Relaxed structures: R-3 CaSnO3(01-12) on P-4m2 InGaAs2(112) [zincblende (110)]

3 cells of CaSnO3(01-12) on 2 of InGaAs2(112), with [01-1-1] along [1-10]; the film is strained by +0.8% and −2.6% in the plane and +0.8% along its normal. The learned potential PET-MAD placed the film on the substrate, for up to three pairs of terminations. DFT then relaxed up to 6 Å on each side of the interface, with the rest of the substrate held and the rest of the film rigid, and the same atoms of each slab alone.

The interface (44 As, 30 Ca, 22 Ga, 22 In, 90 O and 30 Sn atoms), relaxed in r2SCAN+rVV10:
238
Lattice="5.8388 0 0 0 16.6428 0 0 0 56" pbc="T T F"
As 4.31 1.678 6.904
As 4.31 9.999 6.904
As 4.081 6.077 7.066
As 4.081 14.399 7.066
In 5.426 3.92 7.644
In 5.426 12.241 7.644
Ga 5.42 8.002 7.709
Ga 5.42 16.324 7.709
In 2.943 1.801 9.179
As 1.466 7.96 9.245
In 2.943 10.122 9.179
As 1.466 16.282 9.245
Ga 2.927 5.968 9.256
Ga 2.927 14.289 9.256
As 1.476 3.971 9.414
As 1.476 12.292 9.414
As 4.37 5.916 11.296
As 4.37 14.237 11.296
As 4.333 1.921 11.438
Ga 5.822 3.903 11.41
In 5.821 8.094 11.415
As 4.333 10.242 11.438
Ga 5.822 12.225 11.41
In 5.821 16.416 11.415
As 1.46 3.852 13.385
As 1.46 12.174 13.385
Ga 2.919 1.857 13.469
In 2.919 6.018 13.469
Ga 2.919 10.178 13.469
In 2.919 14.339 13.469
As 1.46 8.183 13.553
As 1.46 16.505 13.553
As 4.379 1.804 15.465
In 0 3.969 15.549
Ga 0 8.13 15.549
As 4.379 10.125 15.465
In 0 12.291 15.549
Ga 0 16.451 15.549
As 4.379 6.135 15.633
As 4.379 14.456 15.633
As 1.46 8.077 17.545
As 1.46 16.398 17.545
In 2.919 1.921 17.629
Ga 2.919 6.082 17.629
In 2.919 10.242 17.629
Ga 2.919 14.403 17.629
As 1.46 4.086 17.713
As 1.46 12.408 17.713
As 4.379 6.028 19.625
As 4.379 14.35 19.625
Ga 0 4.033 19.709
In 0 8.194 19.709
Ga 0 12.354 19.709
In 0 16.515 19.709
As 4.379 2.038 19.793
As 4.379 10.359 19.793
As 1.46 3.98 21.706
As 1.46 12.301 21.706
Ga 2.919 1.985 21.789
In 2.919 6.145 21.789
Ga 2.919 10.306 21.789
In 2.919 14.467 21.789
As 1.46 8.311 21.873
As 1.46 16.632 21.873
Ga 0.01 0.017 23.836
As 4.38 1.972 23.789
As 4.331 10.187 23.809
In 5.745 12.364 23.762
As 4.462 14.617 23.818
Ga 5.838 8.191 23.923
In 0.088 4.093 23.971
As 4.357 6.218 24.042
Ga 2.939 14.583 25.69
As 1.461 12.596 25.843
As 1.505 16.532 25.783
In 2.702 10.308 25.867
As 1.363 8.116 26.038
In 3.125 1.958 26.09
Ga 2.945 6.174 26.137
As 1.584 4.118 26.178
Ga 5.356 12.634 27.221
In 5.76 16.307 27.814
As 3.94 14.415 27.867
As 4.184 10.723 27.992
Ga 5.819 4.098 28.071
In 5.574 8.563 28.145
As 4.386 6.15 28.198
As 4.505 1.949 28.295
O 0.669 15.715 29.834
O 0.591 4.267 29.885
O 0.637 9.562 29.893
Ca 1.765 2.251 30.331
Ca 1.797 13.57 30.314
O 3.819 8.829 30.544
Ca 1.843 7.788 30.586
O 3.563 3.521 30.718
Sn 4.827 10.585 30.651
O 3.744 14.595 30.683
Sn 4.747 5.139 30.777
Sn 4.875 16.229 30.905
O 3.3 11.831 31.308
O 0.092 12.29 31.316
O 3.302 0.744 31.399
O 0.076 1.242 31.606
O 3.278 6.277 31.609
O 0.079 6.703 31.551
Sn 4.37 13.386 32.25
Sn 4.318 2.385 32.311
Sn 4.4 7.911 32.318
Ca 1.666 4.944 32.407
Ca 1.67 10.67 32.386
O 5.321 9.756 32.547
Ca 1.739 16.174 32.483
O 5.309 4.154 32.589
O 5.427 15.181 32.604
O 2.378 2.884 32.93
O 2.459 8.588 32.898
O 2.44 14.035 32.883
O 4.328 1.601 34.224
O 4.369 7.218 34.247
O 4.351 12.695 34.184
O 1.494 0.432 34.532
O 1.517 5.988 34.492
O 1.498 11.544 34.498
Ca 5.118 5.081 34.664
Ca 5.122 10.586 34.667
Ca 5.132 16.147 34.678
Sn 2.401 2.259 34.829
Sn 2.408 7.82 34.787
Sn 2.409 13.361 34.794
O 0.865 3.419 35.482
O 0.865 8.967 35.482
O 0.865 14.515 35.482
O 3.473 3.886 35.681
O 3.473 9.434 35.681
O 3.473 14.981 35.681
Sn 1.926 5.04 36.367
Sn 1.926 10.588 36.367
Sn 1.926 16.136 36.367
Ca 5.054 2.262 36.509
Ca 5.054 7.809 36.509
Ca 5.054 13.357 36.509
O 2.841 1.31 36.651
O 2.841 6.858 36.651
O 2.841 12.405 36.651
O 0.004 0.158 36.925
O 0.004 5.705 36.925
O 0.004 11.253 36.925
O 1.874 4.373 38.313
O 1.874 9.921 38.313
O 1.874 15.469 38.313
O 4.874 3.223 38.586
O 4.874 8.771 38.586
O 4.874 14.319 38.586
Ca 2.663 2.271 38.728
Ca 2.663 7.818 38.728
Ca 2.663 13.366 38.728
Sn 5.791 5.039 38.871
Sn 5.791 10.587 38.871
Sn 5.791 16.135 38.871
O 4.244 0.646 39.557
O 4.244 6.193 39.557
O 4.244 11.741 39.557
O 1.013 1.113 39.756
O 1.013 6.66 39.756
O 1.013 12.208 39.756
Sn 5.305 2.267 40.442
Sn 5.305 7.814 40.442
Sn 5.305 13.362 40.442
Ca 2.595 5.036 40.584
Ca 2.595 10.583 40.584
Ca 2.595 16.131 40.584
O 0.381 4.084 40.727
O 0.381 9.632 40.727
O 0.381 15.179 40.727
O 3.383 2.932 41
O 3.383 8.479 41
O 3.383 14.027 41
O 5.253 1.6 42.388
O 5.253 7.147 42.388
O 5.253 12.695 42.388
O 2.415 0.45 42.661
O 2.415 5.997 42.661
O 2.415 11.545 42.661
Ca 0.203 5.044 42.804
Ca 0.203 10.592 42.804
Ca 0.203 16.14 42.804
Sn 3.331 2.266 42.946
Sn 3.331 7.813 42.946
Sn 3.331 13.361 42.946
O 1.784 3.419 43.632
O 1.784 8.967 43.632
O 1.784 14.515 43.632
O 4.392 3.886 43.831
O 4.392 9.434 43.831
O 4.392 14.981 43.831
Sn 2.854 5.036 44.526
Sn 2.854 10.584 44.526
Sn 2.854 16.131 44.526
Ca 0.13 2.236 44.608
Ca 0.13 7.784 44.608
Ca 0.13 13.331 44.608
O 3.764 1.31 44.8
O 3.764 6.858 44.8
O 3.764 12.405 44.8
O 0.944 0.163 45.095
O 0.944 5.71 45.095
O 0.944 11.258 45.095
O 2.824 4.378 46.47
O 2.824 9.925 46.47
O 2.824 15.473 46.47
O 5.802 3.195 46.612
O 5.802 8.743 46.612
O 5.802 14.29 46.612
Ca 3.532 2.221 46.911
Ca 3.532 7.769 46.911
Ca 3.532 13.316 46.911
Sn 0.883 4.996 47.028
Sn 0.883 10.544 47.028
Sn 0.883 16.091 47.028
O 5.138 0.544 47.726
O 5.138 6.091 47.726
O 5.138 11.639 47.726
O 1.892 1.06 48.017
O 1.892 6.608 48.017
O 1.892 12.155 48.017
Sn 0.321 2.286 48.431
Sn 0.321 7.833 48.431
Sn 0.321 13.381 48.431
O 1.389 3.96 48.795
Ca 3.491 4.881 48.823
O 1.389 9.507 48.795
Ca 3.491 10.429 48.823
O 1.389 15.055 48.795
Ca 3.491 15.977 48.823
O 4.403 2.857 49.093
O 4.403 8.405 49.093
O 4.403 13.953 49.093

The strained slab of R-3 CaSnO3(01-12) alone (30 Ca, 90 O and 30 Sn atoms), relaxed in r2SCAN+rVV10:
150
Lattice="5.8388 0 0 0 16.6428 0 0 0 32" pbc="T T F"
O 0.849 4.445 6.57
O 0.849 9.992 6.57
O 0.849 15.54 6.57
Ca 1.765 2.426 6.851
O 3.863 3.357 6.868
Ca 1.765 7.974 6.851
O 3.863 8.904 6.868
Ca 1.765 13.521 6.851
O 3.863 14.452 6.868
Sn 4.94 5.02 7.236
Sn 4.939 10.568 7.236
Sn 4.939 16.115 7.236
O 3.367 0.697 7.638
O 3.367 6.245 7.638
O 3.367 11.792 7.638
O 0.116 1.215 7.933
O 0.116 6.762 7.933
O 0.116 12.31 7.933
Sn 4.37 2.309 8.625
Sn 4.37 7.857 8.625
Sn 4.37 13.404 8.625
Ca 1.731 5.087 8.753
Ca 1.731 10.635 8.753
Ca 1.731 16.182 8.753
O 5.282 4.115 9.048
O 5.282 9.663 9.048
O 5.282 15.21 9.048
O 2.429 2.926 9.189
O 2.429 8.474 9.189
O 2.429 14.022 9.189
O 4.308 1.593 10.554
O 4.308 7.141 10.554
O 4.308 12.688 10.554
O 1.496 0.451 10.86
O 1.496 5.998 10.86
O 1.496 11.546 10.86
Sn 2.403 2.271 11.136
Ca 5.128 5.072 11.056
Sn 2.403 7.818 11.136
Ca 5.128 10.619 11.056
Sn 2.403 13.366 11.136
Ca 5.128 16.167 11.056
O 0.865 3.419 11.827
O 0.865 8.966 11.827
O 0.865 14.514 11.827
O 3.473 3.886 12.026
O 3.473 9.433 12.026
O 3.473 14.981 12.026
Sn 1.927 5.04 12.713
Sn 1.927 10.587 12.713
Sn 1.927 16.135 12.713
Ca 5.055 2.261 12.854
Ca 5.055 7.809 12.854
Ca 5.055 13.356 12.854
O 2.841 1.31 12.997
O 2.841 6.857 12.997
O 2.841 12.405 12.997
O 0.005 0.157 13.27
O 0.005 5.705 13.27
O 0.005 11.252 13.27
O 1.875 4.373 14.658
O 1.875 9.92 14.658
O 1.875 15.468 14.658
O 4.875 3.223 14.931
O 4.875 8.77 14.931
O 4.875 14.318 14.931
Ca 2.663 2.27 15.074
Ca 2.663 7.818 15.074
Ca 2.663 13.365 15.074
Sn 5.791 5.039 15.216
Sn 5.791 10.586 15.216
Sn 5.791 16.134 15.216
O 4.244 0.645 15.903
O 4.244 6.193 15.903
O 4.244 11.74 15.903
O 1.014 1.112 16.101
O 1.014 6.66 16.101
O 1.014 12.207 16.101
Sn 5.306 2.266 16.788
Sn 5.306 7.814 16.788
Sn 5.306 13.361 16.788
Ca 2.595 5.035 16.93
Ca 2.595 10.583 16.93
Ca 2.595 16.13 16.93
O 0.382 4.083 17.072
O 0.382 9.631 17.072
O 0.382 15.178 17.072
O 3.384 2.931 17.345
O 3.384 8.479 17.345
O 3.384 14.026 17.345
O 5.254 1.599 18.733
O 5.254 7.147 18.733
O 5.254 12.694 18.733
O 2.415 0.449 19.006
O 2.415 5.997 19.006
O 2.415 11.544 19.006
Ca 0.204 5.044 19.149
Ca 0.204 10.591 19.149
Ca 0.204 16.139 19.149
Sn 3.332 2.265 19.292
Sn 3.332 7.813 19.292
Sn 3.332 13.36 19.292
O 1.785 3.419 19.978
O 1.785 8.966 19.978
O 1.785 14.514 19.978
O 4.393 3.886 20.176
O 4.393 9.433 20.176
O 4.393 14.981 20.176
Sn 2.855 5.035 20.871
Sn 2.855 10.583 20.871
Sn 2.855 16.131 20.871
Ca 0.13 2.236 20.954
Ca 0.13 7.783 20.954
Ca 0.13 13.331 20.954
O 3.764 1.309 21.145
O 3.764 6.857 21.145
O 3.764 12.405 21.145
O 0.944 0.162 21.44
O 0.944 5.71 21.44
O 0.944 11.258 21.44
O 2.824 4.377 22.815
O 2.824 9.925 22.815
O 2.824 15.473 22.815
O 5.802 3.194 22.958
O 5.802 8.742 22.958
O 5.802 14.29 22.958
Ca 3.532 2.22 23.257
Ca 3.532 7.768 23.257
Ca 3.532 13.316 23.257
Sn 0.883 4.996 23.373
Sn 0.883 10.543 23.373
Sn 0.883 16.091 23.373
O 5.139 0.543 24.072
O 5.139 6.091 24.072
O 5.139 11.638 24.072
O 1.892 1.06 24.363
O 1.892 6.607 24.363
O 1.892 12.155 24.363
Sn 0.321 2.285 24.777
Sn 0.321 7.833 24.777
Sn 0.321 13.38 24.777
O 1.389 3.959 25.141
O 1.389 9.507 25.141
O 1.389 15.054 25.141
Ca 3.492 4.881 25.169
Ca 3.492 10.428 25.169
Ca 3.492 15.976 25.169
O 4.404 2.857 25.438
O 4.404 8.405 25.438
O 4.404 13.952 25.438
